Relaxed structures: Fm-3m RbF(100) on R-3m RbTmS2(10-11)

8 cells of RbF(100) on 4 of RbTmS2(10-11), with [01-1] along [01-1-1]; the film is strained by +0.5% and −2.5% in the plane and +0.7% along its normal. The learned potential PET-MAD placed the film on the substrate, for up to three pairs of terminations. DFT then relaxed up to 6 Å on each side of the interface, with the rest of the substrate held and the rest of the film rigid, and the same atoms of each slab alone.

The interface (56 F, 80 Rb, 48 S and 24 Tm atoms), relaxed in r2SCAN+rVV10:
208
Lattice="-1.9909 7.6913 0 -13.936 -7.6913 0 0 0 53.76" pbc="T T F"
Rb -11.97 -2.89 6.62
Rb -5.998 4.801 6.62
S -13.907 -0.579 7.613
S -5.944 -0.579 7.613
S -9.983 -0.641 7.658
S -2.019 -0.641 7.658
Tm -13.948 -6.984 8.73
Tm -7.975 0.707 8.73
Tm -11.935 0.763 8.769
Tm -3.972 0.763 8.769
S -11.961 -5.131 9.443
S -5.989 2.56 9.443
S -9.938 2.5 9.506
S -1.975 2.5 9.506
Rb -13.982 -2.689 10.177
Rb -9.908 -2.708 10.204
Rb -6.018 -2.689 10.177
Rb -3.935 4.984 10.204
S -11.956 -0.201 11.228
S -7.952 -0.197 11.219
S -3.992 -0.201 11.228
S -1.979 7.494 11.219
Tm -11.947 -6.158 12.067
Tm -9.951 1.514 12.076
Tm -5.974 1.534 12.067
Tm -1.988 1.514 12.076
S -13.936 -4.556 13.033
S -9.954 -4.556 13.033
S -7.963 3.135 13.033
S -3.982 3.135 13.033
Rb -11.945 -2.061 13.819
Rb -7.963 -2.061 13.819
Rb -3.982 -2.061 13.819
Rb -1.991 5.63 13.819
S -13.936 0.433 14.604
S -9.954 0.433 14.604
S -5.973 0.433 14.604
S -1.991 0.433 14.604
Tm -13.936 -5.649 15.523
Tm -11.945 2.042 15.523
Tm -7.963 2.042 15.523
Tm -3.982 2.042 15.523
S -11.945 -4.041 16.443
S -7.963 -4.041 16.443
S -5.973 3.65 16.443
S -1.991 3.651 16.443
Rb -13.936 -1.546 17.228
Rb -9.954 -1.546 17.228
Rb -5.973 -1.546 17.228
Rb -3.982 6.145 17.228
S -13.936 -6.743 18.014
S -11.945 0.949 18.014
S -7.963 0.949 18.014
S -3.982 0.949 18.014
Tm -11.945 -5.134 18.933
Tm -9.954 2.557 18.933
Tm -5.973 2.557 18.933
Tm -1.991 2.557 18.933
S -13.936 -3.526 19.852
S -9.954 -3.526 19.852
S -7.963 4.166 19.852
S -3.982 4.166 19.852
Rb -11.945 -1.031 20.638
Rb -7.963 -1.031 20.638
Rb -3.982 -1.031 20.638
Rb -1.991 6.661 20.638
S -11.945 -6.227 21.423
S -9.954 1.464 21.423
S -5.973 1.464 21.423
S -1.991 1.464 21.423
Tm -13.942 -4.632 22.331
Tm -9.957 -4.643 22.324
Tm -3.985 3.045 22.331
Tm -7.964 3.055 22.329
S -7.974 -2.959 23.189
S -11.939 -2.949 23.178
S -5.973 4.736 23.185
S -2.007 4.729 23.182
Rb -9.911 -0.463 24.231
Rb -6.016 -0.462 24.247
Rb -14.009 -0.44 24.186
Rb -1.95 -0.445 24.259
S -7.984 2.044 24.839
S -13.947 -5.619 24.857
S -11.953 2.014 24.879
S -3.98 2.011 24.887
Tm -11.965 -3.912 25.577
Tm -7.97 -3.912 25.595
Tm -5.984 3.745 25.574
Tm -1.998 3.802 25.6
S -13.93 -2.57 26.676
S -4.024 5.068 26.703
S -9.976 -2.659 26.759
S -5.979 -2.688 26.764
Rb -11.947 -0.133 27.544
Rb -4.184 -0.265 27.792
F -5.079 1.637 29.842
Rb -7.508 3.348 29.959
Rb -3.799 4.305 30.004
Rb -14.051 -2.503 30.099
F -12.586 -0.031 30.072
Rb -13.044 -6.292 30.197
F -4.171 -1.775 30.15
Rb -10.203 -1.669 30.212
Rb -6.72 -0.607 30.163
F -9.014 0.901 30.177
Rb -11.268 2.439 30.267
F -1.46 2.835 30.317
F -11.681 -3.955 30.372
F -2.412 6.686 30.402
F -7.847 -3.015 30.452
Rb -2.641 0.478 30.553
Rb -5.197 1.853 32.945
F -7.51 3.283 32.921
F -3.856 4.235 32.947
F -13.042 -6.334 32.99
F -14 -2.452 33.024
Rb -4.208 -1.998 32.973
F -10.274 -1.51 33.002
F -6.559 -0.529 32.975
Rb -12.649 -0.075 32.959
Rb -8.928 0.909 32.978
F -11.294 2.329 33.029
Rb -11.669 -3.915 33.067
Rb -7.892 -2.966 33.104
Rb -1.438 2.875 33.059
Rb -2.432 6.618 33.086
F -2.83 0.429 33.151
Rb -13.026 -6.318 35.829
F -11.657 -3.914 35.829
F -7.924 -2.953 35.829
Rb -14.021 -2.472 35.829
F -4.191 -1.992 35.829
Rb -10.288 -1.511 35.829
Rb -6.556 -0.549 35.829
F -12.652 -0.069 35.829
Rb -2.823 0.412 35.829
F -8.92 0.893 35.829
F -5.187 1.854 35.829
Rb -11.284 2.335 35.829
F -1.454 2.816 35.829
Rb -7.551 3.296 35.829
Rb -3.818 4.258 35.829
F -2.449 6.661 35.829
F -13.026 -6.318 38.642
Rb -11.657 -3.914 38.642
Rb -7.924 -2.953 38.642
F -14.021 -2.472 38.642
Rb -4.191 -1.992 38.642
F -10.288 -1.511 38.642
F -6.556 -0.549 38.642
Rb -12.652 -0.069 38.642
F -2.823 0.412 38.642
Rb -8.92 0.893 38.642
Rb -5.187 1.854 38.642
F -11.284 2.335 38.642
Rb -1.454 2.816 38.642
F -7.551 3.296 38.642
F -3.818 4.258 38.642
Rb -2.449 6.661 38.642
Rb -13.026 -6.318 41.455
F -11.657 -3.914 41.455
F -7.924 -2.953 41.455
Rb -14.021 -2.472 41.455
F -4.191 -1.992 41.455
Rb -10.288 -1.511 41.455
Rb -6.556 -0.549 41.455
F -12.652 -0.069 41.455
Rb -2.823 0.412 41.455
F -8.92 0.893 41.455
F -5.187 1.854 41.455
Rb -11.284 2.335 41.455
F -1.454 2.816 41.455
Rb -7.551 3.296 41.455
Rb -3.818 4.258 41.455
F -2.449 6.661 41.455
F -13.024 -6.311 44.297
Rb -11.649 -3.906 44.263
Rb -7.916 -2.945 44.263
F -14.019 -2.465 44.297
Rb -4.183 -1.983 44.263
F -10.286 -1.504 44.297
F -6.553 -0.543 44.297
Rb -12.644 -0.061 44.263
F -2.821 0.419 44.297
Rb -8.912 0.901 44.263
Rb -5.179 1.862 44.263
F -11.282 2.342 44.297
Rb -1.446 2.824 44.263
F -7.549 3.303 44.297
F -3.816 4.265 44.297
Rb -2.441 6.669 44.263
F -11.659 -3.913 47.028
F -7.926 -2.952 47.028
F -4.193 -1.99 47.028
F -12.655 -0.067 47.028
F -8.922 0.894 47.028
F -5.189 1.855 47.028
F -1.456 2.817 47.028
F -2.451 6.663 47.028
Rb -13.027 -6.316 47.085
Rb -14.022 -2.47 47.085
Rb -10.289 -1.509 47.085
Rb -6.556 -0.548 47.085
Rb -2.823 0.414 47.085
Rb -11.285 2.337 47.085
Rb -7.552 3.298 47.085
Rb -3.819 4.259 47.085

The slab of R-3m RbTmS2(10-11) alone (24 Rb, 48 S and 24 Tm atoms), relaxed in r2SCAN+rVV10:
96
Lattice="-1.9909 7.6913 0 -13.936 -7.6913 0 0 0 34.56" pbc="T T F"
Rb -11.97 -2.89 6.662
Rb -5.998 4.801 6.662
S -13.907 -0.579 7.655
S -9.983 -0.641 7.699
S -5.944 -0.579 7.655
S -2.019 -0.641 7.699
Tm -13.948 -6.984 8.771
Tm -7.975 0.707 8.771
Tm -11.935 0.763 8.811
Tm -3.972 0.763 8.811
S -11.961 -5.131 9.485
S -9.938 2.5 9.548
S -1.975 2.5 9.548
S -5.989 2.56 9.485
Rb -13.982 -2.689 10.219
Rb -9.908 -2.708 10.246
Rb -6.018 -2.689 10.219
Rb -3.935 4.984 10.246
S -11.956 -0.201 11.27
S -7.952 -0.197 11.261
S -3.992 -0.201 11.27
S -1.979 7.494 11.261
Tm -11.947 -6.158 12.108
Tm -9.951 1.514 12.117
Tm -5.974 1.534 12.108
Tm -1.988 1.514 12.117
S -13.936 -4.556 13.075
S -9.954 -4.556 13.075
S -7.963 3.135 13.075
S -3.982 3.135 13.075
Rb -11.945 -2.061 13.86
Rb -7.963 -2.061 13.86
Rb -3.982 -2.061 13.86
Rb -1.991 5.63 13.86
S -13.936 0.433 14.646
S -9.954 0.433 14.646
S -5.973 0.433 14.646
S -1.991 0.433 14.646
Tm -13.936 -5.649 15.565
Tm -11.945 2.042 15.565
Tm -7.963 2.042 15.565
Tm -3.982 2.042 15.565
S -11.945 -4.041 16.484
S -7.963 -4.041 16.484
S -5.973 3.65 16.484
S -1.991 3.651 16.484
Rb -13.936 -1.546 17.27
Rb -9.954 -1.546 17.27
Rb -5.973 -1.546 17.27
Rb -3.982 6.145 17.27
S -13.936 -6.743 18.055
S -11.945 0.949 18.055
S -7.963 0.949 18.055
S -3.982 0.949 18.055
Tm -11.945 -5.134 18.974
Tm -9.954 2.557 18.974
Tm -5.973 2.557 18.974
Tm -1.991 2.557 18.974
S -13.936 -3.526 19.894
S -9.954 -3.526 19.894
S -7.963 4.166 19.894
S -3.982 4.166 19.894
Rb -11.945 -1.031 20.679
Rb -7.963 -1.031 20.679
Rb -3.982 -1.031 20.679
Rb -1.991 6.661 20.679
S -11.945 -6.227 21.465
S -9.954 1.464 21.465
S -5.973 1.464 21.465
S -1.991 1.464 21.465
Tm -13.937 -4.627 22.373
Tm -9.953 -4.643 22.375
Tm -3.981 3.048 22.375
Tm -7.965 3.064 22.373
S -7.975 -2.954 23.22
S -11.933 -2.949 23.211
S -5.961 4.742 23.211
S -2.003 4.738 23.22
Rb -13.988 -0.423 24.243
Rb -6.022 -0.423 24.246
Rb -9.904 -0.436 24.268
Rb -1.94 -0.435 24.268
S -13.95 -5.608 24.896
S -7.977 2.082 24.896
S -11.933 2.02 24.959
S -3.969 2.021 24.959
Tm -11.955 -3.904 25.611
Tm -7.953 -3.861 25.643
Tm -5.982 3.786 25.611
Tm -1.98 3.831 25.643
S -13.911 -2.562 26.729
S -5.947 -2.564 26.73
S -9.979 -2.605 26.755
S -4.006 5.087 26.755
Rb -11.93 -0.301 27.801
Rb -3.968 -0.307 27.809

The strained slab of Fm-3m RbF(100) alone (56 F and 56 Rb atoms), relaxed in r2SCAN+rVV10:
112
Lattice="-1.9909 7.6913 0 -13.936 -7.6913 0 0 0 30.24" pbc="T T F"
Rb -13.032 -6.329 6.676
F -11.664 -3.925 6.734
F -7.931 -2.964 6.734
Rb -14.027 -2.483 6.676
F -4.198 -2.002 6.734
Rb -10.294 -1.521 6.676
Rb -6.561 -0.56 6.676
F -12.66 -0.079 6.734
Rb -2.829 0.401 6.676
F -8.927 0.882 6.734
F -5.194 1.844 6.734
Rb -11.29 2.324 6.676
F -1.461 2.805 6.734
Rb -7.557 3.286 6.676
Rb -3.824 4.247 6.676
F -2.456 6.651 6.734
F -13.033 -6.328 9.471
Rb -11.663 -3.925 9.502
Rb -7.93 -2.964 9.502
F -14.029 -2.482 9.471
Rb -4.197 -2.003 9.502
F -10.296 -1.521 9.471
F -6.563 -0.559 9.471
Rb -12.658 -0.08 9.502
F -2.83 0.402 9.471
Rb -8.925 0.882 9.502
Rb -5.192 1.843 9.502
F -11.291 2.325 9.471
Rb -1.46 2.804 9.502
F -7.559 3.286 9.471
F -3.826 4.248 9.471
Rb -2.455 6.65 9.502
Rb -13.031 -6.33 12.308
F -11.662 -3.926 12.308
F -7.929 -2.965 12.308
Rb -14.026 -2.484 12.308
F -4.197 -2.004 12.308
Rb -10.293 -1.523 12.308
Rb -6.561 -0.561 12.308
F -12.658 -0.081 12.308
Rb -2.828 0.4 12.308
F -8.925 0.881 12.308
F -5.192 1.842 12.308
Rb -11.289 2.323 12.308
F -1.459 2.804 12.308
Rb -7.556 3.284 12.308
Rb -3.823 4.246 12.308
F -2.454 6.649 12.308
F -13.031 -6.33 15.121
Rb -11.662 -3.926 15.121
Rb -7.929 -2.965 15.121
F -14.026 -2.484 15.121
Rb -4.197 -2.004 15.121
F -10.293 -1.523 15.121
F -6.561 -0.561 15.121
Rb -12.658 -0.081 15.121
F -2.828 0.4 15.121
Rb -8.925 0.881 15.121
Rb -5.192 1.842 15.121
F -11.289 2.323 15.121
Rb -1.459 2.804 15.121
F -7.556 3.284 15.121
F -3.823 4.246 15.121
Rb -2.454 6.649 15.121
Rb -13.031 -6.33 17.934
F -11.662 -3.926 17.934
F -7.929 -2.965 17.934
Rb -14.026 -2.484 17.934
F -4.197 -2.004 17.934
Rb -10.293 -1.523 17.934
Rb -6.561 -0.561 17.934
F -12.658 -0.081 17.934
Rb -2.828 0.4 17.934
F -8.925 0.881 17.934
F -5.192 1.842 17.934
Rb -11.289 2.323 17.934
F -1.459 2.804 17.934
Rb -7.556 3.284 17.934
Rb -3.823 4.246 17.934
F -2.454 6.649 17.934
Rb -11.654 -3.918 20.742
Rb -7.921 -2.957 20.742
Rb -4.188 -1.995 20.742
Rb -12.649 -0.073 20.742
Rb -8.917 0.889 20.742
Rb -5.184 1.85 20.742
Rb -1.451 2.812 20.742
Rb -2.446 6.657 20.742
F -13.029 -6.323 20.776
F -14.024 -2.477 20.776
F -10.291 -1.516 20.776
F -6.559 -0.555 20.776
F -2.826 0.407 20.776
F -11.287 2.33 20.776
F -7.554 3.291 20.776
F -3.821 4.253 20.776
F -11.664 -3.925 23.507
F -7.931 -2.964 23.507
F -4.199 -2.002 23.507
F -12.66 -0.079 23.507
F -8.927 0.882 23.507
F -5.194 1.843 23.507
F -1.461 2.805 23.507
F -2.457 6.651 23.507
Rb -13.032 -6.328 23.564
Rb -14.027 -2.482 23.564
Rb -10.294 -1.521 23.564
Rb -6.561 -0.56 23.564
Rb -2.828 0.402 23.564
Rb -11.29 2.325 23.564
Rb -7.557 3.286 23.564
Rb -3.824 4.247 23.564
